Relaxed structures from a DFT study of these cases:
- pentakis(dimethylamido)tantalum adsorbed on Cu2O(100) with 5.6 bridging OH per nm² (a model of copper's native oxide)
- the reaction O-H* + Ta(NMe2)5 → O-Ta(NMe2)4* + HNMe2 (Ta(NMe2)5 = pentakis(dimethylamido)tantalum) on Cu2O(100) with 5.6 bridging OH per nm² (a model of copper's native oxide)
- the reaction Ta(NMe2)5 → Ta(NMe2)4* + NMe2* (with further changes of bonds; Ta(NMe2)5 = pentakis(dimethylamido)tantalum) on Cu2O(100) with 5.6 bridging OH per nm² (a model of copper's native oxide)

They can include metastable forms and reference structures, such as a clean host or a free molecule. Learned potentials proposed many of the starting structures, and made any amorphous part.

A slab (C10Cu64H46N5O40Ta), relaxed in r2SCAN+rVV10 with the first 56 atoms held:
166
Lattice="11.9648 0 0 0 11.9648 0 0 0 32.5" pbc="T T F"
H 2.984 0.804 6.008
H 8.967 0.816 6.012
H 5.975 3.802 6.002
H 11.955 3.81 6.005
H 2.991 6.791 6.003
H 8.97 6.787 6
H -0.001 9.783 6.015
H 5.982 9.79 6.003
O 5.976 2.989 6.521
O 11.957 2.994 6.521
O 2.989 5.976 6.522
O 8.971 5.975 6.521
O 5.98 8.975 6.521
O 11.962 8.967 6.53
O 2.984 11.954 6.526
O 8.966 11.963 6.525
Cu 1.565 0.014 7.71
Cu 4.402 0.014 7.711
Cu 7.549 0.019 7.712
Cu 10.384 0.017 7.71
Cu 1.411 3.013 7.706
Cu 4.558 3.011 7.706
Cu 7.394 3.013 7.707
Cu 10.54 3.014 7.707
Cu 1.57 6.001 7.706
Cu 4.406 5.999 7.708
Cu 7.552 5.999 7.706
Cu 10.388 6.001 7.708
Cu 1.416 8.988 7.714
Cu 4.563 8.997 7.706
Cu 7.397 8.995 7.708
Cu 10.542 8.988 7.713
O 5.975 0.001 8.656
O 2.984 2.988 8.651
O 8.967 2.99 8.653
O 5.98 5.982 8.652
O 11.962 5.983 8.652
O 2.992 8.972 8.655
O 8.968 8.971 8.656
O 11.957 11.963 8.655
Cu 2.983 1.487 9.714
Cu 5.978 1.505 9.71
Cu 8.969 1.488 9.714
Cu 11.958 1.503 9.708
Cu 2.985 4.491 9.708
Cu 5.98 4.481 9.716
Cu 8.97 4.493 9.71
Cu 11.96 4.482 9.714
Cu 2.989 7.469 9.715
Cu 5.978 7.486 9.708
Cu 8.969 7.469 9.718
Cu 11.961 7.485 9.71
Cu 2.986 10.476 9.71
Cu 5.977 10.464 9.718
Cu 8.969 10.476 9.71
Cu 11.958 10.46 9.715
O 0.01 2.989 10.789
O 5.958 2.989 10.793
O 2.994 5.977 10.79
O 9.003 5.977 10.795
O 5.962 8.971 10.792
O 11.956 8.97 10.792
O 3 11.963 10.784
O 8.952 11.962 10.788
Cu 7.464 2.988 11.85
Cu 10.457 11.957 11.84
Cu 1.49 3.009 11.883
Cu 4.477 3.001 11.888
Cu 10.477 2.988 11.854
Cu 1.526 5.978 11.896
Cu 4.493 5.977 11.857
Cu 7.505 5.972 11.86
Cu 10.501 5.971 11.87
Cu 1.475 8.957 11.879
Cu 4.478 8.963 11.881
Cu 7.463 8.957 11.856
Cu 10.458 8.959 11.859
Cu 1.515 11.958 11.853
Cu 4.477 11.956 11.872
Cu 7.466 11.953 11.869
O 8.97 2.983 12.908
O 6 5.97 12.913
O 2.973 8.962 12.941
O 8.96 8.953 12.925
O 5.97 11.942 12.936
O 0.004 11.954 12.885
O 2.98 3.025 12.96
O 0.028 5.971 12.954
Cu 6.054 4.374 13.832
Cu 6.065 7.557 13.845
Cu 11.879 7.58 13.847
Cu 3.003 1.433 13.875
Cu 8.979 1.408 13.855
Cu 6.039 1.547 13.878
Cu 11.911 1.541 13.853
Cu 11.915 4.366 13.858
Cu 9.008 4.549 13.871
Cu 3.119 4.603 13.9
Cu 3.103 7.397 13.894
Cu 9.005 7.378 13.877
Cu 6.045 10.377 13.886
Cu 11.878 10.404 13.854
Cu 3.003 10.543 13.875
Cu 8.979 10.537 13.861
O 11.804 2.941 15.045
O 11.728 8.999 15.034
O 8.948 11.958 15.047
O 2.974 0.005 15.051
O 6.086 2.97 15.051
O 3.222 6.006 15.113
O 8.996 5.96 15.067
O 6.108 8.957 15.064
H 6.936 2.972 15.511
H 4.114 6.028 15.489
H 6.966 8.959 15.511
H 3.781 0.006 15.581
H 0.61 2.92 15.626
H 9.814 5.958 15.581
H 9.761 11.959 15.568
H 0.507 9.008 15.651
H 0.237 5.504 15.969
H 6.18 6.389 16.115
H 2.565 9.078 16.248
H 3.662 2.905 16.259
H 1.099 7.001 16.305
H 2.122 3.754 16.489
H 5.394 4.844 16.542
H 4.171 8.425 16.597
C 0.485 6.231 16.77
C 2.909 3.202 17.008
C 5.885 5.727 16.954
H 11.498 6.683 17.101
C 3.286 8.853 17.061
H 2.49 2.273 17.427
H 6.835 5.4 17.408
H 3.555 9.829 17.496
H 0.051 3.818 17.708
H 6.118 8.224 17.741
H 5.354 3.041 17.891
N 1.191 5.607 17.855
N 5.037 6.402 17.907
H 0.785 8.844 17.867
N 3.487 4.046 18.029
N 2.716 7.969 18.045
Ta 3.104 6.002 18.443
C 0.388 4.559 18.45
C 5.764 7.511 18.501
C 4.623 3.374 18.642
C 1.534 8.578 18.63
H 11.445 4.977 18.912
H 6.649 7.143 19.041
H 4.291 2.479 19.188
H 0.945 4.028 19.223
H 5.139 8.061 19.204
H 1.797 9.508 19.154
H 5.131 4.035 19.346
H 1.056 7.904 19.343
N 3.075 5.992 20.424
H 2.768 3.92 20.618
H 3.375 8.061 20.648
C 2.885 4.806 21.24
C 3.283 7.163 21.257
H 3.746 4.646 21.905
H 1.993 4.905 21.873
H 4.195 7.06 21.862
H 2.442 7.303 21.949

A slab (C10Cu64H46N5O40Ta), relaxed in r2SCAN+rVV10 with the first 56 atoms held:
166
Lattice="11.9648 0 0 0 11.9648 0 0 0 32.5" pbc="T T F"
H 2.984 0.804 6.008
H 8.967 0.816 6.012
H 5.975 3.802 6.002
H 11.955 3.81 6.005
H 2.991 6.791 6.003
H 8.97 6.787 6
H -0.001 9.783 6.015
H 5.982 9.79 6.003
O 5.976 2.989 6.521
O 11.957 2.994 6.521
O 2.989 5.976 6.522
O 8.971 5.975 6.521
O 5.98 8.975 6.521
O 11.962 8.967 6.53
O 2.984 11.954 6.526
O 8.966 11.963 6.525
Cu 1.565 0.014 7.71
Cu 4.402 0.014 7.711
Cu 7.549 0.019 7.712
Cu 10.384 0.017 7.71
Cu 1.411 3.013 7.706
Cu 4.558 3.011 7.706
Cu 7.394 3.013 7.707
Cu 10.54 3.014 7.707
Cu 1.57 6.001 7.706
Cu 4.406 5.999 7.708
Cu 7.552 5.999 7.706
Cu 10.388 6.001 7.708
Cu 1.416 8.988 7.714
Cu 4.563 8.997 7.706
Cu 7.397 8.995 7.708
Cu 10.542 8.988 7.713
O 5.975 0.001 8.656
O 2.984 2.988 8.651
O 8.967 2.99 8.653
O 5.98 5.982 8.652
O 11.962 5.983 8.652
O 2.992 8.972 8.655
O 8.968 8.971 8.656
O 11.957 11.963 8.655
Cu 2.983 1.487 9.714
Cu 5.978 1.505 9.71
Cu 8.969 1.488 9.714
Cu 11.958 1.503 9.708
Cu 2.985 4.491 9.708
Cu 5.98 4.481 9.716
Cu 8.97 4.493 9.71
Cu 11.96 4.482 9.714
Cu 2.989 7.469 9.715
Cu 5.978 7.486 9.708
Cu 8.969 7.469 9.718
Cu 11.961 7.485 9.71
Cu 2.986 10.476 9.71
Cu 5.977 10.464 9.718
Cu 8.969 10.476 9.71
Cu 11.958 10.46 9.715
O 0.015 2.99 10.78
O 5.958 2.99 10.79
O 2.975 5.976 10.791
O 8.976 5.977 10.792
O -0.001 8.97 10.792
O 6.018 8.97 10.794
O 2.966 11.962 10.793
O 8.963 11.962 10.79
Cu 7.465 2.984 11.84
Cu 10.492 2.982 11.848
Cu 1.49 2.983 11.873
Cu 4.473 2.982 11.873
Cu 1.49 5.992 11.878
Cu 4.476 5.979 11.852
Cu 7.481 5.979 11.861
Cu 10.463 5.998 11.873
Cu 1.498 8.97 11.862
Cu 4.52 8.966 11.859
Cu 7.511 8.964 11.878
Cu 10.501 8.97 11.907
Cu 1.481 11.948 11.879
Cu 10.445 11.943 11.876
Cu 4.468 11.95 11.854
Cu 7.464 11.952 11.856
O 2.979 2.976 12.944
O 8.981 2.976 12.881
O 5.977 5.98 12.918
O 11.956 6.02 12.943
O 3.012 8.965 12.91
O 5.966 11.945 12.922
O 11.943 11.934 12.939
O 9.001 8.966 12.966
Cu 0.005 4.42 13.848
Cu 8.923 4.53 13.847
Cu 3.066 7.379 13.843
Cu 3.049 1.405 13.887
Cu 8.869 1.426 13.851
Cu 0.006 1.563 13.855
Cu 5.98 1.564 13.858
Cu 5.987 4.401 13.86
Cu 3.048 4.549 13.882
Cu 8.927 7.365 13.871
Cu 6.006 7.547 13.878
Cu 0.13 7.605 13.874
Cu 0.113 10.362 13.886
Cu 6.001 10.373 13.878
Cu 3.07 10.544 13.852
Cu 8.871 10.566 13.867
O 8.692 0.028 15.038
O 5.953 2.983 15.047
O 11.932 2.993 15.025
O 8.82 5.929 15.041
O 3.099 5.974 15.056
O 0.233 8.982 15.125
O 5.976 8.959 15.073
O 3.114 11.948 15.064
H 3.95 5.974 15.516
H 1.131 8.988 15.489
H 3.973 11.952 15.507
H 0.769 2.998 15.564
H 6.765 2.98 15.569
H 9.592 5.904 15.621
H 6.785 8.96 15.601
H 9.418 0.05 15.674
H 11.387 11.924 16.042
H 0.707 5.961 16.069
H 8.945 8.458 16.161
H 11.145 6.838 16.27
H 3.271 9.398 16.262
H 1.035 11.299 16.399
H 9.763 9.991 16.474
H 2.53 7.831 16.681
C 11.901 6.255 16.802
C 0.153 11.74 16.859
C 9.233 9.172 16.957
C 2.956 8.744 17.096
H 0.427 0.772 17.24
H 11.448 5.32 17.175
H 8.3 9.563 17.398
H 3.885 8.479 17.625
H 9.088 6.673 17.678
H 2.924 11.304 17.683
H 2.289 5.917 17.886
N 0.492 7.045 17.871
N 10.077 8.538 17.938
N 11.576 10.907 17.896
H 9.691 11.898 17.884
N 2.011 9.407 17.968
Ta 0.059 8.97 18.384
C 9.428 7.354 18.472
C 2.609 10.627 18.489
C 1.514 6.291 18.572
C 10.497 11.596 18.575
H 8.532 7.63 19.049
H 10.862 0.551 19.054
H 1.076 5.415 19.074
H 10.102 6.806 19.131
H 3.504 10.387 19.082
H 1.907 11.164 19.128
H 2.005 6.904 19.329
H 10.045 10.968 19.342
N 0.057 8.955 20.365
H 2.148 8.917 20.58
H 9.929 8.988 20.57
C 1.249 8.921 21.193
C 10.825 8.978 21.187
H 1.259 8.025 21.828
H 10.782 8.096 21.841
H 10.81 9.867 21.832
H 1.289 9.796 21.857

A slab (C10Cu64H46N5O40Ta), relaxed in r2SCAN+rVV10 with the first 56 atoms held:
166
Lattice="11.9648 0 0 0 11.9648 0 0 0 32.5" pbc="T T F"
H 2.984 0.804 6.008
H 8.967 0.816 6.012
H 5.975 3.802 6.002
H 11.955 3.81 6.005
H 2.991 6.791 6.003
H 8.97 6.787 6
H -0.001 9.783 6.015
H 5.982 9.79 6.003
O 5.976 2.989 6.521
O 11.957 2.994 6.521
O 2.989 5.976 6.522
O 8.971 5.975 6.521
O 5.98 8.975 6.521
O 11.962 8.967 6.53
O 2.984 11.954 6.526
O 8.966 11.963 6.525
Cu 1.565 0.014 7.71
Cu 4.402 0.014 7.711
Cu 7.549 0.019 7.712
Cu 10.384 0.017 7.71
Cu 1.411 3.013 7.706
Cu 4.558 3.011 7.706
Cu 7.394 3.013 7.707
Cu 10.54 3.014 7.707
Cu 1.57 6.001 7.706
Cu 4.406 5.999 7.708
Cu 7.552 5.999 7.706
Cu 10.388 6.001 7.708
Cu 1.416 8.988 7.714
Cu 4.563 8.997 7.706
Cu 7.397 8.995 7.708
Cu 10.542 8.988 7.713
O 5.975 0.001 8.656
O 2.984 2.988 8.651
O 8.967 2.99 8.653
O 5.98 5.982 8.652
O 11.962 5.983 8.652
O 2.992 8.972 8.655
O 8.968 8.971 8.656
O 11.957 11.963 8.655
Cu 2.983 1.487 9.714
Cu 5.978 1.505 9.71
Cu 8.969 1.488 9.714
Cu 11.958 1.503 9.708
Cu 2.985 4.491 9.708
Cu 5.98 4.481 9.716
Cu 8.97 4.493 9.71
Cu 11.96 4.482 9.714
Cu 2.989 7.469 9.715
Cu 5.978 7.486 9.708
Cu 8.969 7.469 9.718
Cu 11.961 7.485 9.71
Cu 2.986 10.476 9.71
Cu 5.977 10.464 9.718
Cu 8.969 10.476 9.71
Cu 11.958 10.46 9.715
O 0.013 2.989 10.789
O 5.992 2.99 10.791
O 2.972 5.977 10.788
O 8.912 5.977 10.792
O 0.007 8.971 10.793
O 6.006 8.971 10.788
O 2.993 11.962 10.79
O 8.967 11.962 10.791
Cu 1.449 5.986 11.821
Cu 10.414 5.986 11.846
Cu 4.483 -0.001 11.864
Cu 7.481 0.002 11.872
Cu 1.511 2.968 11.862
Cu 4.514 2.98 11.88
Cu 7.484 2.991 11.867
Cu 10.485 2.993 11.862
Cu 4.441 5.972 11.89
Cu 7.428 5.97 11.881
Cu 1.509 8.987 11.859
Cu 4.526 8.972 11.872
Cu 7.496 8.963 11.866
Cu 10.485 8.962 11.876
Cu 1.507 11.952 11.87
Cu 10.465 11.953 11.857
O 5.979 0.006 12.932
O 3.013 2.954 12.933
O 8.986 2.992 12.929
O 11.919 6.002 12.892
O 3.021 8.995 12.916
O 8.987 8.96 12.943
O 0.001 11.941 12.921
O 5.933 5.968 12.958
Cu 11.94 4.41 13.82
Cu 2.816 4.545 13.828
Cu 2.804 7.426 13.837
Cu 3.009 1.382 13.882
Cu 9.016 1.416 13.872
Cu 0.006 1.552 13.859
Cu 6.051 1.567 13.892
Cu 6.05 4.38 13.879
Cu 8.993 4.561 13.888
Cu 8.994 7.385 13.893
Cu 6.081 7.561 13.863
Cu 11.946 7.575 13.855
Cu 6.076 10.401 13.876
Cu 11.959 10.379 13.884
Cu 3.02 10.543 13.894
Cu 9.017 10.542 13.876
O 2.486 5.983 14.918
O 11.912 2.989 15.013
O 6.098 2.975 15.09
O 8.959 5.97 15.088
O 6.142 8.98 15.054
O 11.932 8.972 15.083
O 2.989 11.945 15.094
O 9.01 11.963 15.061
H 6.957 2.974 15.533
H 6.998 8.983 15.502
H 9.836 -0.001 15.562
H 0.746 3.017 15.557
H 9.771 5.967 15.611
H 0.803 8.968 15.567
H 3.811 11.954 15.601
H 2.937 6.008 15.792
H 5.27 6.154 15.902
H 11.899 5.681 16.154
H 3.914 8.089 16.18
H 2.653 3.79 16.304
H 3.856 2.53 16.575
H 2.152 2.19 16.917
C 5.098 5.853 16.948
C 2.93 2.97 16.975
H 5.117 4.764 16.991
H 0.772 6.951 17.042
C 0.156 6.059 17.169
C 3.761 7.826 17.237
H 11.448 3.548 17.349
N 3.814 6.375 17.416
H 5.934 6.253 17.537
H 11.172 6.374 17.632
H 2.799 8.219 17.567
H 4.557 8.327 17.803
N 0.845 5.049 17.943
N 3.119 3.446 18.333
C 11.938 3.935 18.252
H 0.542 3.125 18.714
Ta 2.671 5.393 18.751
H 4.359 1.843 18.938
H 11.136 4.224 18.951
H 2.626 1.547 19.106
C 3.403 2.322 19.199
H 5.45 4.525 19.38
N 1.782 6.946 19.733
H 11.735 6.354 19.754
H 0.017 8.111 19.752
H 2.353 8.956 20.013
C 0.406 7.153 20.128
H 3.675 7.781 20.142
H 3.445 2.637 20.239
C 5.112 4.666 20.407
N 3.731 5.109 20.448
C 2.621 7.95 20.367
H 5.261 3.715 20.941
H 5.767 5.409 20.884
H 0.309 7.182 21.224
H 2.503 7.95 21.46
C 3.261 5.179 21.813
H 2.239 5.556 21.85
H 3.275 4.188 22.294
H 3.898 5.836 22.422

A slab (C10Cu64H46N5O40Ta), relaxed in r2SCAN+rVV10 with the first 56 atoms held:
166
Lattice="11.9648 0 0 0 11.9648 0 0 0 32.5" pbc="T T F"
H 2.984 0.804 6.008
H 8.967 0.816 6.012
H 5.975 3.802 6.002
H 11.955 3.81 6.005
H 2.991 6.791 6.003
H 8.97 6.787 6
H -0.001 9.783 6.015
H 5.982 9.79 6.003
O 5.976 2.989 6.521
O 11.957 2.994 6.521
O 2.989 5.976 6.522
O 8.971 5.975 6.521
O 5.98 8.975 6.521
O 11.962 8.967 6.53
O 2.984 11.954 6.526
O 8.966 11.963 6.525
Cu 1.565 0.014 7.71
Cu 4.402 0.014 7.711
Cu 7.549 0.019 7.712
Cu 10.384 0.017 7.71
Cu 1.411 3.013 7.706
Cu 4.558 3.011 7.706
Cu 7.394 3.013 7.707
Cu 10.54 3.014 7.707
Cu 1.57 6.001 7.706
Cu 4.406 5.999 7.708
Cu 7.552 5.999 7.706
Cu 10.388 6.001 7.708
Cu 1.416 8.988 7.714
Cu 4.563 8.997 7.706
Cu 7.397 8.995 7.708
Cu 10.542 8.988 7.713
O 5.975 0.001 8.656
O 2.984 2.988 8.651
O 8.967 2.99 8.653
O 5.98 5.982 8.652
O 11.962 5.983 8.652
O 2.992 8.972 8.655
O 8.968 8.971 8.656
O 11.957 11.963 8.655
Cu 2.983 1.487 9.714
Cu 5.978 1.505 9.71
Cu 8.969 1.488 9.714
Cu 11.958 1.503 9.708
Cu 2.985 4.491 9.708
Cu 5.98 4.481 9.716
Cu 8.97 4.493 9.71
Cu 11.96 4.482 9.714
Cu 2.989 7.469 9.715
Cu 5.978 7.486 9.708
Cu 8.969 7.469 9.718
Cu 11.961 7.485 9.71
Cu 2.986 10.476 9.71
Cu 5.977 10.464 9.718
Cu 8.969 10.476 9.71
Cu 11.958 10.46 9.715
O 0.009 2.989 10.788
O 5.953 2.989 10.794
O 2.997 5.978 10.79
O 9.006 5.977 10.795
O 5.96 8.971 10.793
O 11.957 8.97 10.791
O 3.004 11.963 10.783
O 8.952 11.962 10.788
Cu 7.46 2.987 11.849
Cu 10.457 11.957 11.84
Cu 1.488 3.011 11.883
Cu 4.473 3.005 11.889
Cu 10.475 2.986 11.853
Cu 1.53 5.977 11.897
Cu 4.495 5.979 11.859
Cu 7.508 5.973 11.86
Cu 10.504 5.97 11.869
Cu 1.475 8.954 11.878
Cu 4.476 8.96 11.881
Cu 7.461 8.958 11.856
Cu 10.459 8.958 11.858
Cu 1.517 11.957 11.851
Cu 4.48 11.957 11.872
Cu 7.467 11.954 11.868
O 8.967 2.982 12.906
O 6.004 5.973 12.913
O 2.972 8.955 12.943
O 8.96 8.953 12.923
O 0.007 11.95 12.882
O 5.972 11.947 12.938
O 2.977 3.033 12.962
O 0.031 5.967 12.954
Cu 6.059 4.378 13.833
Cu 6.065 7.561 13.845
Cu 11.879 7.576 13.845
Cu 3.002 1.437 13.872
Cu 8.981 1.407 13.854
Cu 11.91 1.536 13.851
Cu 6.041 1.552 13.88
Cu 11.908 4.36 13.855
Cu 9.01 4.548 13.868
Cu 3.13 4.607 13.906
Cu 3.111 7.392 13.899
Cu 9.01 7.38 13.876
Cu 6.046 10.382 13.888
Cu 11.886 10.4 13.853
Cu 3.001 10.541 13.87
Cu 8.978 10.536 13.86
O 2.974 0.006 15.042
O 11.792 2.935 15.042
O 11.734 8.995 15.033
O 8.949 11.957 15.046
O 6.091 2.975 15.053
O 3.239 6.006 15.124
O 9 5.959 15.064
O 6.106 8.962 15.064
H 6.942 2.976 15.513
H 4.134 6.03 15.491
H 6.962 8.962 15.514
H 3.781 0.005 15.573
H 0.592 2.918 15.632
H 9.817 5.956 15.58
H 0.514 9.002 15.649
H 9.76 11.957 15.57
H 0.22 5.466 15.975
H 6.202 6.416 16.125
H 3.667 2.899 16.234
H 2.566 9.078 16.237
H 1.085 6.969 16.287
H 2.125 3.742 16.478
H 5.424 4.864 16.537
H 4.172 8.433 16.599
C 0.476 6.202 16.765
C 2.92 3.195 16.99
C 5.905 5.748 16.957
H 11.493 6.657 17.101
C 3.279 8.854 17.057
H 2.51 2.265 17.416
H 6.852 5.425 17.418
H 3.538 9.829 17.5
H 0.055 3.797 17.729
H 6.109 8.244 17.747
N 1.194 5.589 17.849
H 0.773 8.832 17.839
H 5.371 3.037 17.851
N 5.043 6.413 17.905
N 3.507 4.044 18.001
N 2.705 7.96 18.03
Ta 3.108 5.996 18.426
C 0.4 4.545 18.462
C 5.755 7.528 18.505
C 4.649 3.376 18.607
C 1.515 8.56 18.607
H 11.462 4.963 18.933
H 6.639 7.17 19.053
H 1.769 9.486 19.143
H 4.323 2.486 19.164
H 0.968 4.02 19.231
H 5.118 8.075 19.201
H 5.165 4.043 19.3
H 1.029 7.878 19.307
N 3.074 5.972 20.407
H 2.819 3.892 20.586
H 3.318 8.047 20.647
C 2.914 4.776 21.215
C 3.239 7.144 21.249
H 2.019 4.847 21.848
H 3.778 4.632 21.879
H 4.143 7.06 21.868
H 2.384 7.258 21.929

A slab (C10Cu64H46N5O40Ta), relaxed in r2SCAN+rVV10 with the first 56 atoms held:
166
Lattice="11.9648 0 0 0 11.9648 0 0 0 32.5" pbc="T T F"
H 2.984 0.804 6.008
H 8.967 0.816 6.012
H 5.975 3.802 6.002
H 11.955 3.81 6.005
H 2.991 6.791 6.003
H 8.97 6.787 6
H -0.001 9.783 6.015
H 5.982 9.79 6.003
O 5.976 2.989 6.521
O 11.957 2.994 6.521
O 2.989 5.976 6.522
O 8.971 5.975 6.521
O 5.98 8.975 6.521
O 11.962 8.967 6.53
O 2.984 11.954 6.526
O 8.966 11.963 6.525
Cu 1.565 0.014 7.71
Cu 4.402 0.014 7.711
Cu 7.549 0.019 7.712
Cu 10.384 0.017 7.71
Cu 1.411 3.013 7.706
Cu 4.558 3.011 7.706
Cu 7.394 3.013 7.707
Cu 10.54 3.014 7.707
Cu 1.57 6.001 7.706
Cu 4.406 5.999 7.708
Cu 7.552 5.999 7.706
Cu 10.388 6.001 7.708
Cu 1.416 8.988 7.714
Cu 4.563 8.997 7.706
Cu 7.397 8.995 7.708
Cu 10.542 8.988 7.713
O 5.975 0.001 8.656
O 2.984 2.988 8.651
O 8.967 2.99 8.653
O 5.98 5.982 8.652
O 11.962 5.983 8.652
O 2.992 8.972 8.655
O 8.968 8.971 8.656
O 11.957 11.963 8.655
Cu 2.983 1.487 9.714
Cu 5.978 1.505 9.71
Cu 8.969 1.488 9.714
Cu 11.958 1.503 9.708
Cu 2.985 4.491 9.708
Cu 5.98 4.481 9.716
Cu 8.97 4.493 9.71
Cu 11.96 4.482 9.714
Cu 2.989 7.469 9.715
Cu 5.978 7.486 9.708
Cu 8.969 7.469 9.718
Cu 11.961 7.485 9.71
Cu 2.986 10.476 9.71
Cu 5.977 10.464 9.718
Cu 8.969 10.476 9.71
Cu 11.958 10.46 9.715
O 0.008 2.989 10.789
O 5.956 2.989 10.792
O 2.995 5.978 10.789
O 8.991 5.978 10.796
O 5.964 8.971 10.793
O 11.951 8.97 10.792
O 3.003 11.963 10.784
O 8.96 11.962 10.789
Cu 10.465 11.956 11.84
Cu 1.489 3.007 11.882
Cu 4.476 3.004 11.885
Cu 7.459 2.99 11.851
Cu 10.473 2.988 11.853
Cu 1.522 5.974 11.887
Cu 4.487 5.978 11.866
Cu 7.495 5.971 11.864
Cu 10.492 5.966 11.864
Cu 1.471 8.961 11.877
Cu 4.474 8.965 11.875
Cu 7.456 8.958 11.868
Cu 10.453 8.957 11.862
Cu 1.518 11.956 11.856
Cu 4.481 11.96 11.87
Cu 7.474 11.958 11.867
O 8.965 2.987 12.905
O 0.021 5.959 12.941
O 5.994 5.968 12.921
O 2.97 8.972 12.935
O 8.955 8.954 12.937
O 0.009 11.946 12.89
O 5.978 11.952 12.931
O 2.982 3.029 12.957
Cu 8.975 1.408 13.847
Cu 6.038 4.377 13.847
Cu 6.029 7.556 13.849
Cu 11.902 7.567 13.835
Cu 3.004 1.44 13.877
Cu 11.91 1.536 13.853
Cu 6.031 1.552 13.882
Cu 11.913 4.36 13.856
Cu 3.077 4.604 13.903
Cu 8.994 4.554 13.867
Cu 3.041 7.406 13.892
Cu 9.01 7.382 13.892
Cu 6.02 10.386 13.881
Cu 11.905 10.396 13.862
Cu 2.994 10.549 13.876
Cu 8.993 10.536 13.875
O 2.96 0.013 15.047
O 11.783 2.936 15.041
O 11.872 8.981 15.041
O 8.974 0 15.052
O 6.059 2.97 15.061
O 3.108 6.012 15.108
O 8.995 5.959 15.073
O 6.047 8.965 15.055
H 9.8 0.038 15.55
H 6.899 2.975 15.539
H 3.969 6.054 15.55
H 6.887 8.961 15.533
H 11.029 8.969 15.513
H 3.755 0.006 15.596
H 0.575 2.918 15.64
H 9.814 5.927 15.586
H 0.122 5.54 15.962
H 6.096 6.349 16.111
H 3.628 2.923 16.292
H 2.342 9.09 16.252
H 0.882 7.078 16.386
H 2.074 3.757 16.474
H 3.973 8.431 16.522
H 5.283 4.829 16.565
C 0.329 6.238 16.801
C 2.85 3.215 17.018
C 5.771 5.719 16.964
C 3.105 8.865 17.016
H 11.314 6.606 17.16
H 2.43 2.281 17.427
H 6.704 5.398 17.456
H 3.405 9.833 17.45
H 11.914 3.796 17.648
H 5.977 8.253 17.621
N 1.067 5.593 17.853
N 4.904 6.437 17.867
H 0.654 8.862 17.897
H 5.266 3.079 17.981
N 2.577 7.978 18.03
N 3.387 4.068 18.052
C 0.296 4.505 18.417
Ta 2.975 6.028 18.438
C 5.621 7.576 18.413
C 1.408 8.584 18.648
C 4.51 3.414 18.705
H 11.359 4.885 18.921
H 6.503 7.24 18.977
H 0.881 3.945 19.147
H 4.988 8.159 19.081
H 1.689 9.505 19.179
H 4.171 2.522 19.252
H 4.991 4.087 19.416
H 0.944 7.904 19.364
N 2.96 6.034 20.42
H 2.592 3.974 20.63
H 3.316 8.096 20.625
C 2.728 4.862 21.245
C 3.194 7.207 21.242
H 3.577 4.684 21.92
H 1.833 4.992 21.869
H 4.097 7.084 21.857
H 2.351 7.379 21.926
